Relaxed structures from a DFT study of an O vacancy in amorphous In-Zn oxide (In:Zn = 2:1)

They can include metastable forms and reference structures, such as a clean host or a free molecule. Learned potentials proposed many of the starting structures, and made any amorphous part.

A periodic cell (In48O95Zn24, charge +2), relaxed in r2SCAN:
167
Lattice="13.0123 0 0 0 13.0123 0 0 0 13.0123" pbc="T T T"
O 6.048 9.061 0.015
O 8.796 1.267 0.12
O 3.751 1.355 0.538
In 2.76 12.353 0.647
In 9.458 3.099 0.728
O 10.714 6.508 0.702
Zn 5.765 4.887 0.932
O 2.672 7.965 0.898
In 4.167 9.394 0.9
Zn 9.609 10.366 0.867
O 0.904 5.627 1.043
O 7.757 11.138 0.994
Zn 7.555 0.13 1.101
O 7.293 6.105 1.106
Zn 1.177 9.318 1.365
O 0.232 12.187 1.36
In 12.203 1.094 1.566
O 1.042 2.295 1.57
O 11.315 3.047 1.647
O 3.987 5.565 1.668
O 2.687 10.582 1.841
In 7.205 9.144 1.904
O 10.837 9.758 2.213
O 10.477 12.899 2.196
O 5.658 3.317 2.303
In 0.077 4.129 2.252
In 11.281 7.474 2.404
In 4.639 1.457 2.453
O 8.637 3.781 2.509
In 2.259 6.787 2.623
O 0.376 7.978 2.554
O 5.272 8.866 2.592
O 2.985 0.134 2.731
O 6.623 0.705 2.717
O 8.687 7.962 2.883
In 11.987 11.48 2.881
In 8.003 5.914 3.053
Zn 7.233 2.679 3.313
O 11.66 5.435 3.309
Zn 10.439 3.919 3.451
In 4.438 4.523 3.538
O 7.564 10.458 3.726
Zn 9.857 0.645 3.803
O 12.661 0.605 3.753
In 1.635 1.507 3.8
O 0.702 10.626 3.929
In 2.655 11.414 3.868
In 9.703 9.54 4.044
O 0.495 3.264 4.104
O 2.595 5.334 4.085
O 6.215 5.578 4.06
Zn 6.938 12.345 4.055
O 3.755 2.452 4.161
Zn 4.485 8.806 4.303
O 2.621 8.021 4.361
O 11.219 8.079 4.432
O 10.264 2.363 4.629
In 0.459 8.472 4.611
O 9.149 5.459 4.764
O 11.081 11.09 4.758
O 4.193 10.611 4.908
O 8.643 12.821 5.047
O 7.087 2.603 5.217
Zn 0.975 4.657 5.243
Zn 12.002 1.683 5.354
O 1.841 12.994 5.369
In 11.094 6.24 5.49
Zn 7.168 10.11 5.503
O 5.729 0.002 5.64
O 0.204 6.563 5.651
In 0.048 11.64 5.724
O 5.086 7.579 5.825
In 4.973 2.345 5.92
In 3.226 6.501 5.853
In 9.026 3.672 6.01
O 9.007 9.736 6.011
In 6.437 5.835 6.098
O 4.66 4.568 6.23
O 0.482 9.531 6.368
O 10.975 4.41 6.469
Zn 4.842 11.507 6.502
In 9.922 11.723 6.48
In 7.517 0.808 6.582
O 0.258 2.327 6.711
O 11.661 12.985 6.699
O 1.981 5.07 6.795
O 6.494 10.337 7.202
O 7.659 4.705 7.327
In 1.582 0.789 7.399
O 10.86 7.458 7.393
O 3.308 2.049 7.451
O 8.845 2.207 7.472
Zn 0.91 6.608 7.546
O 7.347 7.406 7.466
Zn 12.038 9.043 7.541
O 2.755 7.664 7.628
In 5.338 8.634 7.642
O 5.994 1.88 7.729
Zn 3.246 4.02 7.725
In 9.118 8.531 7.656
O 0.996 11.686 7.67
In 12.15 3.573 7.888
In 1.974 9.718 7.894
O 3.994 10.353 7.864
O 8.498 12.455 7.89
O 10.935 10.528 7.989
Zn 7.238 3.129 8.531
O 0.009 5.267 8.736
In 12.111 12.099 8.749
O 0.284 8.142 8.787
In 4.527 1.099 9.014
Zn 9.567 1.449 9.031
In 7.729 6.037 9.097
In 7.401 11.123 9.082
O 0.406 0.817 9.218
O 5.224 7.432 9.263
O 3.092 12.626 9.279
O 3.08 4.977 9.422
O 9.758 5.727 9.441
In 11.567 6.746 9.443
O 8.605 9.407 9.423
O 11.022 2.942 9.547
O 5.818 12.523 9.599
In 3.196 7.175 9.726
O 6.516 4.466 9.826
O 10.697 0.213 9.973
O 2.578 9.362 10
In 4.102 10.946 10.051
O 8.022 2.055 10.213
Zn 1.557 12.66 10.347
O 5.947 9.978 10.421
O 0.14 11.2 10.415
In 1.123 4.812 10.553
In 12.222 1.659 10.701
O 4.333 2.266 10.662
Zn 10.428 4.413 10.693
Zn 7.045 0.539 10.778
In 4.609 4.379 10.833
O 11.468 8.348 10.78
In 0.562 8.943 10.816
O 7.732 6.915 11.02
In 9.783 9.462 11.108
O 8.134 11.796 11.056
O 12.087 5.404 11.19
O 1.599 6.86 11.155
In 5.997 7.956 11.201
O 0.625 2.955 11.326
Zn 7.527 3.615 11.337
O 4.47 6.507 11.595
In 9.762 12.918 11.871
O 2.794 4.223 12.086
O 1.565 0.192 12.19
O 9.137 4.407 12.171
Zn 5.208 1.815 12.349
O 10.607 11.044 12.308
In 6.412 11.086 12.272
O 4.127 11.096 12.435
In 12.686 11.645 12.44
O 11.694 0.694 12.489
O 5.931 3.661 12.451
O 6.262 0.206 12.573
In 2.055 2.331 12.693
O 0.449 9.721 12.717
In 8.819 6.629 12.778
Zn 12.376 6.044 12.91
In 2.841 6.131 12.891
O 8.898 8.767 12.876

A periodic cell (In48O95Zn24, charge +2), relaxed in HSE06:
167
Lattice="13.0123 0 0 0 13.0123 0 0 0 13.0123" pbc="T T T"
O 6.046 9.049 0.049
O 8.82 1.248 0.1
O 3.755 1.366 0.542
In 2.821 12.363 0.62
In 9.448 3.081 0.725
O 10.716 6.55 0.708
Zn 9.606 10.295 0.829
Zn 5.775 4.882 0.918
O 2.683 7.959 0.907
In 4.158 9.4 0.899
O 7.753 11.112 0.997
Zn 7.556 0.126 1.078
O 0.901 5.627 1.058
O 7.321 6.072 1.118
Zn 1.185 9.324 1.346
O 0.159 12.166 1.363
O 1.013 2.285 1.544
In 12.177 1.08 1.552
O 11.306 3.04 1.627
O 3.989 5.573 1.667
O 2.679 10.612 1.819
In 7.141 9.222 1.99
In 0.062 4.11 2.232
O 10.813 9.742 2.222
O 10.46 12.92 2.215
O 5.649 3.321 2.293
In 11.343 7.454 2.409
In 4.639 1.467 2.457
O 8.63 3.766 2.491
In 2.266 6.785 2.623
O 0.398 7.991 2.566
O 5.217 8.926 2.621
O 2.98 0.153 2.722
O 6.613 0.712 2.693
O 8.584 7.999 2.92
In 11.939 11.485 2.888
In 7.986 5.931 3.067
Zn 7.221 2.693 3.314
O 11.687 5.425 3.293
Zn 10.413 3.943 3.443
In 4.449 4.525 3.518
O 12.641 0.635 3.73
Zn 9.861 0.677 3.82
In 1.611 1.502 3.767
O 7.551 10.5 3.759
In 2.615 11.44 3.839
O 0.68 10.639 3.932
In 9.701 9.512 4.043
O 0.561 3.284 4.068
O 2.644 5.356 4.091
O 6.222 5.553 4.094
Zn 6.951 12.387 4.063
O 3.792 2.459 4.166
Zn 4.427 8.831 4.332
O 2.599 8.003 4.371
O 11.213 8.054 4.415
O 10.27 2.394 4.644
In 0.466 8.477 4.618
O 9.185 5.428 4.718
O 11.074 11.064 4.762
O 4.087 10.621 4.935
O 8.661 12.84 5.061
O 7.079 2.592 5.219
Zn 1.001 4.673 5.221
O 1.799 0.012 5.347
Zn 11.996 1.667 5.359
In 11.101 6.234 5.488
Zn 7.202 10.134 5.539
O 0.198 6.567 5.645
In 0.05 11.623 5.731
O 5.756 12.979 5.651
O 5.075 7.569 5.841
In 4.981 2.36 5.925
In 3.226 6.502 5.862
In 9.023 3.664 6.012
O 9.028 9.708 6.013
In 6.409 5.812 6.128
O 4.665 4.554 6.282
O 0.489 9.531 6.371
O 10.941 4.444 6.507
Zn 4.837 11.483 6.494
In 9.936 11.718 6.477
In 7.517 0.794 6.596
O 0.222 2.357 6.721
O 11.682 12.977 6.673
O 1.988 5.075 6.789
O 6.487 10.295 7.223
O 7.669 4.702 7.321
In 1.545 0.82 7.362
O 10.851 7.467 7.394
O 3.292 2.024 7.463
O 8.834 2.197 7.468
Zn 0.913 6.609 7.541
O 7.332 7.372 7.5
Zn 12.033 9.048 7.546
O 2.755 7.66 7.635
In 9.092 8.494 7.644
O 5.976 1.861 7.717
Zn 3.235 4.012 7.736
In 5.321 8.617 7.651
O 1.021 11.7 7.658
In 12.135 3.607 7.892
In 1.981 9.719 7.892
O 3.994 10.334 7.873
O 8.485 12.405 7.851
O 10.976 10.565 7.977
Zn 7.209 3.12 8.522
O 0.015 5.273 8.744
In 12.131 12.115 8.744
O 0.293 8.149 8.779
In 4.521 1.069 9.009
Zn 9.578 1.519 9.058
In 7.745 6.014 9.117
In 7.413 11.111 9.081
O 0.419 0.813 9.207
O 5.192 7.48 9.3
O 3.076 4.974 9.437
In 11.585 6.748 9.439
O 8.646 9.418 9.396
O 3.132 12.591 9.362
O 9.769 5.757 9.468
O 11.046 2.962 9.56
O 5.843 12.509 9.561
In 3.187 7.171 9.733
O 6.507 4.47 9.811
O 10.706 0.236 9.953
O 2.574 9.363 9.995
In 4.129 10.913 10.048
O 8.007 2.062 10.206
O 0.133 11.214 10.419
Zn 1.559 12.658 10.353
O 5.966 9.974 10.454
O 4.38 2.267 10.63
In 1.132 4.812 10.56
In 12.24 1.657 10.689
Zn 10.446 4.437 10.715
Zn 7.052 0.521 10.758
In 4.606 4.372 10.835
O 11.499 8.354 10.75
In 0.572 8.956 10.8
O 7.696 6.873 11.039
O 8.146 11.798 11.049
In 9.826 9.466 11.067
O 12.111 5.413 11.193
O 1.613 6.853 11.158
In 5.993 7.945 11.231
O 0.651 2.943 11.294
Zn 7.524 3.625 11.33
O 4.472 6.491 11.606
In 9.782 12.91 11.846
O 2.793 4.213 12.098
O 1.581 0.184 12.212
O 9.144 4.396 12.18
Zn 5.204 1.81 12.339
O 10.609 11.04 12.289
In 6.436 11.07 12.277
O 5.927 3.66 12.438
In 12.684 11.632 12.444
O 11.706 0.689 12.463
O 4.155 11.083 12.456
O 6.262 0.191 12.554
In 2.039 2.326 12.701
O 0.446 9.71 12.699
In 8.81 6.641 12.789
O 8.925 8.753 12.787
In 2.847 6.123 12.894
Zn 12.374 6.067 12.91

A periodic cell (In48O95Zn24), relaxed in r2SCAN:
167
Lattice="13.0123 0 0 0 13.0123 0 0 0 13.0123" pbc="T T T"
O 3.75 1.371 0.581
O 10.794 6.524 0.628
In 2.866 12.366 0.659
In 9.262 2.605 0.756
In 4.215 9.401 0.847
O 2.735 7.948 0.931
Zn 5.787 4.949 0.951
O 7.727 11.036 0.982
O 0.929 5.604 1.064
O 7.224 6.308 1.112
Zn 9.688 10.995 1.185
Zn 1.216 9.306 1.393
O 0.232 12.09 1.399
Zn 7.21 12.933 1.402
O 0.961 2.326 1.483
In 12.234 1.005 1.582
In 7.449 8.835 1.579
O 11.207 2.875 1.657
O 4.013 5.533 1.664
O 2.75 10.573 1.825
O 8.188 1.321 2.232
In 12.96 4.097 2.179
O 10.459 12.648 2.167
O 10.808 9.772 2.265
O 5.625 3.149 2.353
O 8.664 3.963 2.419
In 11.178 7.5 2.372
O 5.545 12.584 2.366
In 4.531 1.341 2.58
In 2.231 6.726 2.618
O 0.366 7.948 2.552
O 5.447 9.107 2.554
O 2.72 0.177 2.739
O 8.904 7.805 2.83
In 8.045 5.883 3.048
In 12.053 11.42 2.98
Zn 7.318 2.743 3.279
O 11.495 5.369 3.299
Zn 5.911 10.975 3.276
Zn 10.411 3.719 3.351
In 4.438 4.442 3.54
Zn 9.414 0.543 3.612
O 7.682 10.222 3.67
O 12.615 0.574 3.75
In 2.679 11.434 3.847
In 1.541 1.52 3.904
O 0.451 3.295 4.039
O 6.179 5.582 3.971
O 0.792 10.555 3.978
O 2.618 5.309 4.086
In 9.688 9.477 4.094
O 3.664 2.428 4.228
Zn 4.543 8.688 4.249
O 2.681 7.982 4.348
O 11.235 8.042 4.452
O 10.137 2.219 4.589
In 0.457 8.394 4.61
O 4.411 10.653 4.69
O 11.188 11.01 4.853
O 8.894 5.577 4.985
O 7.056 2.578 5.186
Zn 0.959 4.65 5.202
O 8.565 12.602 5.151
Zn 11.84 1.545 5.371
O 1.822 12.94 5.421
In 11.014 6.196 5.463
Zn 7.477 10.844 5.473
O 0.159 6.494 5.635
O 5.147 7.559 5.797
In 0.091 11.535 5.799
O 5.473 0.169 5.887
In 3.306 6.427 5.87
In 4.927 2.305 5.975
In 8.991 3.614 5.976
In 6.585 5.824 6.002
O 9.059 9.799 6.067
O 4.699 4.585 6.205
O 10.949 4.342 6.394
O 0.51 9.424 6.386
In 7.444 0.779 6.533
Zn 4.823 11.519 6.499
In 10.007 11.75 6.533
O 0.201 2.269 6.659
O 1.983 5.009 6.76
O 11.728 12.958 6.762
O 6.572 10.499 7.142
In 1.547 0.764 7.421
O 8.839 2.151 7.435
O 7.657 4.67 7.356
O 10.839 7.414 7.426
O 3.26 2.042 7.524
Zn 0.895 6.542 7.52
O 7.428 7.415 7.475
In 5.566 8.68 7.549
O 2.691 7.569 7.61
Zn 12.053 8.969 7.554
Zn 3.246 4.001 7.728
In 9.164 8.605 7.709
O 1.017 11.589 7.723
O 5.99 1.951 7.799
O 4.026 10.263 7.762
In 12.115 3.544 7.854
In 2.003 9.63 7.899
O 10.981 10.483 8.015
O 8.554 12.525 7.954
Zn 7.291 3.109 8.566
O 13.007 5.228 8.715
O 0.271 8.085 8.832
In 12.137 12.025 8.833
In 4.541 1.095 9.041
Zn 9.54 1.302 8.98
In 7.788 5.987 9.071
In 7.458 11.146 9.098
O 0.429 0.735 9.243
O 5.234 7.49 9.178
O 3.118 12.584 9.267
O 3.105 4.959 9.417
O 11.034 2.894 9.53
O 9.793 5.614 9.496
In 11.549 6.711 9.489
O 8.652 9.418 9.514
O 5.84 12.53 9.638
In 3.233 7.156 9.692
O 6.53 4.455 9.859
O 10.716 0.165 10.014
O 2.609 9.332 9.987
In 4.145 10.907 9.985
O 8.065 2.066 10.215
O 5.985 9.975 10.364
Zn 1.606 12.613 10.385
In 1.143 4.787 10.524
O 0.183 11.138 10.469
In 12.225 1.626 10.696
O 4.38 2.228 10.734
Zn 7.084 0.553 10.771
In 4.629 4.346 10.845
Zn 10.442 4.304 10.776
O 11.427 8.349 10.809
In 0.554 8.905 10.828
O 7.752 6.834 10.993
In 6.048 7.932 11.109
O 8.158 11.791 11.073
O 0.716 2.884 11.205
O 12.123 5.345 11.194
O 1.619 6.839 11.158
In 9.757 9.481 11.302
Zn 7.554 3.632 11.356
O 4.485 6.504 11.538
In 9.718 0.073 11.965
O 2.802 4.22 12.084
O 1.622 0.141 12.216
In 6.435 11.114 12.241
O 9.156 4.283 12.275
O 4.196 11.11 12.402
O 10.552 11.12 12.4
O 11.808 0.633 12.497
Zn 5.254 1.835 12.461
O 5.962 3.697 12.506
In 12.671 11.583 12.48
O 6.425 0.294 12.606
In 2.062 2.305 12.679
In 8.866 6.45 12.746
O 0.437 9.641 12.747
In 2.878 6.128 12.876
Zn 12.452 6.08 12.88
O 8.844 8.588 12.94
O 6.028 9.015 12.92

A periodic cell (In48O95Zn24), relaxed in HSE06:
167
Lattice="13.0123 0 0 0 13.0123 0 0 0 13.0123" pbc="T T T"
O 3.744 1.385 0.582
O 10.782 6.553 0.637
In 2.927 12.366 0.635
In 9.265 2.595 0.752
Zn 5.786 4.947 0.944
O 2.75 7.934 0.938
In 4.221 9.392 0.856
O 7.71 11.024 0.988
O 0.925 5.593 1.083
O 7.228 6.304 1.121
Zn 9.681 11.005 1.189
Zn 1.221 9.296 1.374
O 0.171 12.072 1.403
Zn 7.194 12.95 1.385
O 0.933 2.317 1.472
In 12.211 0.993 1.566
In 7.444 8.825 1.564
O 11.201 2.868 1.651
O 4.009 5.527 1.664
O 2.75 10.582 1.803
O 8.184 1.33 2.225
In 12.954 4.08 2.185
O 10.444 12.649 2.176
O 10.786 9.774 2.286
O 5.614 3.148 2.356
O 8.651 3.974 2.399
In 11.172 7.507 2.381
O 5.545 12.607 2.379
In 4.522 1.349 2.576
In 2.223 6.721 2.614
O 0.366 7.953 2.559
O 5.452 9.11 2.553
O 2.719 0.176 2.725
O 8.875 7.81 2.834
In 12.026 11.428 2.997
In 8.034 5.885 3.058
Zn 7.315 2.752 3.275
Zn 10.389 3.739 3.334
O 11.516 5.362 3.287
Zn 5.918 10.98 3.265
In 4.438 4.438 3.533
Zn 9.403 0.561 3.615
O 12.599 0.591 3.727
O 7.678 10.234 3.704
In 2.66 11.434 3.815
In 1.526 1.5 3.871
O 0.499 3.292 4.025
O 6.186 5.557 3.996
O 0.786 10.565 3.985
O 2.644 5.323 4.084
In 9.672 9.472 4.101
O 3.682 2.421 4.227
O 2.673 7.973 4.342
Zn 4.53 8.697 4.252
O 11.222 8.031 4.444
O 10.133 2.247 4.593
In 0.454 8.394 4.61
O 4.382 10.663 4.668
O 11.197 11.002 4.864
O 8.936 5.545 4.951
O 7.053 2.572 5.187
Zn 0.973 4.653 5.196
O 8.591 12.616 5.173
Zn 11.836 1.551 5.363
O 1.788 12.964 5.406
In 11.016 6.191 5.455
Zn 7.509 10.863 5.505
O 0.151 6.497 5.629
O 5.135 7.547 5.811
In 0.098 11.523 5.808
O 5.501 0.154 5.905
In 3.293 6.432 5.871
In 4.93 2.279 5.966
In 8.991 3.617 5.98
In 6.534 5.79 6.025
O 9.086 9.796 6.081
O 4.688 4.574 6.22
O 10.93 4.367 6.425
O 0.52 9.416 6.385
In 7.454 0.784 6.541
Zn 4.836 11.495 6.481
In 10.03 11.757 6.541
O 0.16 2.304 6.682
O 11.755 12.959 6.746
O 1.988 5.015 6.756
O 6.582 10.468 7.158
O 7.66 4.682 7.347
In 1.501 0.799 7.387
O 8.829 2.159 7.436
O 10.827 7.428 7.437
O 3.245 2.015 7.523
Zn 0.889 6.537 7.519
O 7.418 7.401 7.509
O 2.678 7.564 7.614
In 5.568 8.667 7.55
Zn 12.049 8.973 7.555
Zn 3.244 3.991 7.723
In 9.143 8.593 7.707
O 1.042 11.596 7.712
O 5.968 1.952 7.787
O 4.028 10.244 7.751
In 12.089 3.576 7.873
In 2.01 9.629 7.893
O 8.559 12.515 7.94
O 11.025 10.518 8.003
Zn 7.261 3.111 8.558
O 13.009 5.232 8.732
O 0.263 8.088 8.84
In 12.162 12.035 8.832
In 4.537 1.069 9.027
Zn 9.534 1.33 8.996
In 7.816 5.973 9.08
In 7.48 11.151 9.102
O 0.45 0.73 9.239
O 5.197 7.541 9.2
O 3.157 12.55 9.338
O 3.103 4.952 9.422
O 9.811 5.631 9.512
In 11.561 6.721 9.499
O 8.698 9.449 9.504
O 11.05 2.902 9.551
O 5.861 12.52 9.595
In 3.219 7.148 9.69
O 6.534 4.475 9.851
O 10.73 0.178 9.999
O 2.604 9.334 9.973
In 4.176 10.872 9.957
O 8.047 2.068 10.207
O 6.004 9.977 10.385
Zn 1.613 12.606 10.399
In 1.149 4.784 10.536
O 0.177 11.148 10.479
In 12.242 1.62 10.685
O 4.437 2.234 10.692
Zn 7.071 0.546 10.762
In 4.628 4.342 10.837
Zn 10.461 4.322 10.797
O 11.438 8.354 10.81
In 0.558 8.918 10.814
O 7.75 6.839 10.991
In 6.042 7.919 11.115
O 8.156 11.808 11.077
O 0.721 2.88 11.201
O 12.143 5.358 11.209
O 1.637 6.832 11.158
Zn 7.55 3.632 11.35
In 9.769 9.465 11.308
O 4.487 6.486 11.537
In 9.733 0.075 11.945
O 2.801 4.206 12.088
O 1.647 0.137 12.237
In 6.446 11.107 12.243
O 9.15 4.29 12.279
O 4.228 11.093 12.432
O 10.541 11.116 12.395
O 11.827 0.622 12.476
Zn 5.24 1.844 12.45
O 5.955 3.705 12.494
In 12.66 11.569 12.485
O 6.403 0.289 12.594
In 2.038 2.301 12.695
O 0.441 9.636 12.728
In 8.853 6.447 12.754
In 2.889 6.115 12.875
Zn 12.442 6.09 12.901
O 8.833 8.58 12.925
O 6.02 8.993 12.922

A periodic cell (In48O95Zn24), relaxed in r2SCAN:
167
Lattice="13.0123 0 0 0 13.0123 0 0 0 13.0123" pbc="T T T"
Zn 5.822 5.455 0.465
O 3.713 1.317 0.573
O 10.89 6.485 0.611
In 2.746 12.33 0.628
In 9.488 2.861 0.797
O 2.763 7.887 0.82
In 4.212 9.371 0.828
O 1.012 5.493 1.005
O 7.389 6.488 0.958
O 7.739 11.074 0.999
Zn 9.713 10.931 1.156
O 0.107 12.167 1.294
Zn 1.245 9.191 1.377
Zn 7.27 12.984 1.395
O 0.893 2.249 1.544
O 4.139 5.606 1.538
In 12.075 1.025 1.582
In 7.493 8.833 1.562
O 2.689 10.515 1.795
O 11.269 2.963 1.879
O 8.378 1.421 1.988
O 10.916 9.764 2.225
O 10.422 12.597 2.196
In 0.023 4.113 2.273
In 11.271 7.493 2.353
O 8.722 3.99 2.494
In 2.33 6.701 2.548
O 0.438 7.828 2.539
O 5.449 9.192 2.525
In 4.43 1.31 2.641
O 5.616 3.022 2.571
O 5.784 12.775 2.626
O 2.675 0.072 2.696
O 9.064 7.822 2.754
In 8.187 5.939 2.911
In 12.083 11.425 2.972
Zn 7.397 2.664 3.197
Zn 5.987 11.004 3.207
In 4.716 4.708 3.377
O 11.511 5.388 3.357
Zn 10.447 3.737 3.54
Zn 9.389 0.525 3.578
O 7.74 10.124 3.6
O 12.55 0.55 3.716
O 6.297 6.12 3.694
In 2.665 11.354 3.85
In 1.498 1.434 3.91
O 0.779 10.462 3.932
O 2.707 5.253 3.956
O 0.46 3.253 4.097
In 9.778 9.447 4.056
O 3.518 2.211 4.332
O 2.779 7.952 4.303
Zn 4.624 8.746 4.255
O 11.34 8.027 4.463
In 0.551 8.279 4.598
O 10.038 2.171 4.678
O 4.471 10.754 4.712
O 11.206 10.991 4.836
O 8.876 5.606 4.953
O 8.52 12.556 5.106
O 7.108 2.443 5.167
Zn 1.178 4.552 5.205
Zn 11.784 1.484 5.336
Zn 7.48 10.709 5.397
O 1.726 12.82 5.408
In 11.072 6.163 5.453
O 4.978 4.748 5.559
O 0.255 6.365 5.643
In 4.999 2.552 5.757
In 6.779 6.111 5.764
In 3.462 6.373 5.786
O 5.208 7.681 5.825
In 0.106 11.393 5.812
In 8.875 3.611 6.037
O 9.088 9.775 6.009
O 10.817 4.322 6.418
O 0.594 9.337 6.366
In 7.457 0.667 6.539
Zn 4.836 11.543 6.54
In 10.044 11.711 6.482
O 5.347 0.421 6.553
O 0.053 2.276 6.606
O 2.274 4.894 6.733
O 11.802 12.882 6.772
O 6.582 10.574 7.084
O 7.541 4.814 7.237
In 1.218 0.697 7.386
O 10.882 7.359 7.38
Zn 1.019 6.387 7.48
O 2.734 7.499 7.544
O 7.478 7.498 7.471
Zn 12.138 8.87 7.525
In 5.627 8.723 7.617
O 8.373 2.236 7.672
In 9.265 8.632 7.68
O 5.075 2.899 7.818
In 12.026 3.523 7.846
O 4.049 10.241 7.82
O 1.009 11.505 7.79
Zn 3.187 3.719 7.904
In 2.057 9.571 7.884
O 11.018 10.375 7.948
O 8.719 12.561 7.925
O 2.736 1.862 8.011
Zn 6.848 3.326 8.312
O 0.075 5.113 8.669
In 4.475 0.995 8.762
O 0.31 7.947 8.821
In 12.098 11.905 8.887
Zn 9.424 1.331 9.042
In 7.878 6.003 9.014
In 7.479 11.216 9.057
O 5.229 7.475 9.24
O 0.275 0.659 9.337
O 6.132 12.803 9.28
O 9.858 5.541 9.405
In 11.584 6.68 9.437
O 8.62 9.462 9.406
O 10.931 2.818 9.488
O 3.181 4.891 9.487
In 3.223 7.055 9.592
O 3.272 12.494 9.614
O 6.763 4.393 9.922
O 10.7 0.083 10.015
O 2.573 9.175 9.993
In 4.037 10.716 10.138
O 5.972 10.038 10.331
Zn 1.578 12.643 10.361
In 1.165 4.663 10.5
O 0.211 11.028 10.493
O 4.982 2.059 10.62
Zn 6.679 0.898 10.713
Zn 10.486 4.287 10.738
O 11.353 8.386 10.697
In 12.065 1.597 10.784
O 8.432 1.707 10.849
In 4.763 4.191 10.811
In 0.524 8.791 10.802
O 7.892 6.948 10.898
O 12.151 5.36 11.132
O 1.71 6.707 11.126
In 6.111 7.928 11.103
O 8.212 11.498 11.101
In 9.693 9.6 11.205
O 0.543 2.866 11.352
Zn 7.677 3.517 11.415
O 4.8 6.269 11.755
In 9.495 12.992 11.752
O 2.89 4.028 12.027
O 1.426 0.141 12.226
O 9.26 4.315 12.281
In 6.447 11.121 12.254
O 4.162 11.081 12.437
O 10.595 11.223 12.384
In 12.685 11.359 12.48
O 6.465 0.268 12.604
O 6.077 3.702 12.577
In 9.044 6.6 12.628
O 10.868 1.357 12.668
Zn 5.286 1.902 12.665
In 1.959 2.27 12.768
In 2.918 6.003 12.796
O 0.357 9.425 12.764
Zn 12.533 5.99 12.858
O 8.952 8.719 12.931
O 6.053 9.019 12.893

A periodic cell (In48O95Zn24), relaxed in HSE06:
167
Lattice="13.0123 0 0 0 13.0123 0 0 0 13.0123" pbc="T T T"
Zn 5.823 5.451 0.458
O 3.706 1.329 0.587
O 10.879 6.522 0.611
In 2.792 12.33 0.614
In 9.484 2.857 0.801
O 2.777 7.877 0.836
In 4.217 9.364 0.839
O 1.002 5.495 1.027
O 7.393 6.483 0.966
O 7.728 11.069 1.001
Zn 9.711 10.964 1.168
O 0.051 12.159 1.284
Zn 1.254 9.181 1.361
Zn 7.239 12.997 1.38
O 0.857 2.257 1.499
O 4.14 5.607 1.541
In 12.068 1.023 1.573
In 7.496 8.837 1.551
O 2.691 10.523 1.781
O 11.256 2.956 1.875
O 8.364 1.428 1.98
O 10.901 9.777 2.243
O 10.415 12.611 2.212
In 0.014 4.094 2.268
In 11.263 7.5 2.362
O 8.712 4.006 2.48
In 2.315 6.695 2.55
O 0.434 7.837 2.547
O 5.458 9.188 2.52
In 4.417 1.31 2.648
O 5.591 3.023 2.616
O 5.757 12.773 2.61
O 2.66 0.072 2.686
O 9.052 7.831 2.753
In 8.187 5.95 2.918
In 12.069 11.438 2.986
Zn 7.391 2.681 3.192
Zn 5.992 11.004 3.2
In 4.728 4.733 3.377
O 11.517 5.383 3.356
Zn 10.429 3.748 3.527
Zn 9.38 0.541 3.59
O 7.74 10.135 3.621
O 12.552 0.561 3.703
O 6.311 6.117 3.71
In 2.651 11.357 3.828
In 1.499 1.416 3.92
O 0.774 10.474 3.938
O 2.729 5.266 3.953
O 0.506 3.247 4.074
In 9.773 9.449 4.061
O 2.771 7.939 4.304
Zn 4.612 8.748 4.258
O 3.519 2.16 4.353
O 11.33 8.018 4.458
In 0.547 8.278 4.598
O 10.041 2.191 4.686
O 4.445 10.752 4.695
O 11.211 10.99 4.844
O 8.876 5.595 4.95
O 8.533 12.567 5.134
O 7.122 2.446 5.172
Zn 1.195 4.562 5.186
Zn 11.786 1.479 5.334
Zn 7.511 10.723 5.423
O 1.703 12.823 5.411
In 11.067 6.162 5.452
O 4.981 4.744 5.551
O 0.245 6.366 5.637
In 5.02 2.536 5.731
In 6.774 6.096 5.771
In 3.465 6.366 5.788
O 5.207 7.668 5.837
In 0.109 11.385 5.821
In 8.875 3.608 6.042
O 9.112 9.768 6.021
O 10.801 4.342 6.441
O 0.596 9.33 6.364
O 5.37 0.407 6.516
Zn 4.844 11.531 6.527
In 10.061 11.708 6.494
In 7.46 0.664 6.562
O 0.032 2.284 6.624
O 2.283 4.891 6.726
O 11.818 12.877 6.763
O 6.585 10.552 7.097
O 7.552 4.82 7.237
In 1.202 0.706 7.378
O 10.863 7.368 7.39
Zn 1.013 6.371 7.471
O 2.722 7.489 7.544
O 7.47 7.487 7.506
Zn 12.133 8.866 7.526
In 5.623 8.715 7.619
O 8.366 2.238 7.669
In 9.246 8.627 7.687
O 5.066 2.875 7.784
In 12.018 3.543 7.848
O 4.047 10.229 7.811
O 1.023 11.498 7.786
Zn 3.18 3.7 7.904
In 2.065 9.566 7.865
O 11.05 10.395 7.945
O 8.732 12.552 7.921
O 2.734 1.832 8.018
Zn 6.825 3.336 8.293
O 0.077 5.106 8.68
In 4.475 0.992 8.767
O 0.298 7.937 8.828
In 12.121 11.903 8.888
Zn 9.421 1.343 9.045
In 7.899 5.985 9.024
In 7.482 11.23 9.06
O 6.18 12.86 9.21
O 0.291 0.642 9.336
O 5.186 7.533 9.268
O 9.869 5.559 9.436
In 11.591 6.686 9.449
O 8.651 9.499 9.403
O 10.948 2.827 9.491
O 3.186 4.882 9.491
In 3.203 7.048 9.582
O 3.317 12.482 9.663
O 6.756 4.396 9.912
O 10.723 0.092 10
O 2.552 9.178 9.972
In 4.034 10.68 10.137
O 5.977 10.063 10.341
Zn 1.6 12.646 10.369
In 1.172 4.667 10.508
O 0.207 11.037 10.507
O 4.989 2.069 10.604
Zn 6.684 0.874 10.715
O 11.358 8.396 10.693
In 12.079 1.599 10.765
In 4.761 4.193 10.818
Zn 10.508 4.295 10.756
In 0.517 8.813 10.781
O 8.434 1.698 10.854
O 7.878 6.938 10.899
O 12.173 5.369 11.143
O 1.735 6.697 11.128
In 6.107 7.921 11.109
O 8.201 11.53 11.102
In 9.698 9.593 11.209
O 0.572 2.849 11.31
Zn 7.67 3.514 11.407
In 9.524 12.992 11.721
O 4.805 6.258 11.763
O 2.887 4.027 12.038
O 1.459 0.131 12.243
O 9.257 4.301 12.287
In 6.452 11.11 12.256
O 4.171 11.058 12.45
O 10.586 11.215 12.378
In 12.675 11.337 12.486
O 6.426 0.253 12.593
O 10.881 1.349 12.649
Zn 5.262 1.897 12.642
O 6.072 3.695 12.569
In 9.027 6.599 12.636
O 0.364 9.415 12.746
In 1.952 2.264 12.761
In 2.928 5.997 12.802
Zn 12.526 6.015 12.872
O 8.928 8.71 12.908
O 6.045 9.01 12.889
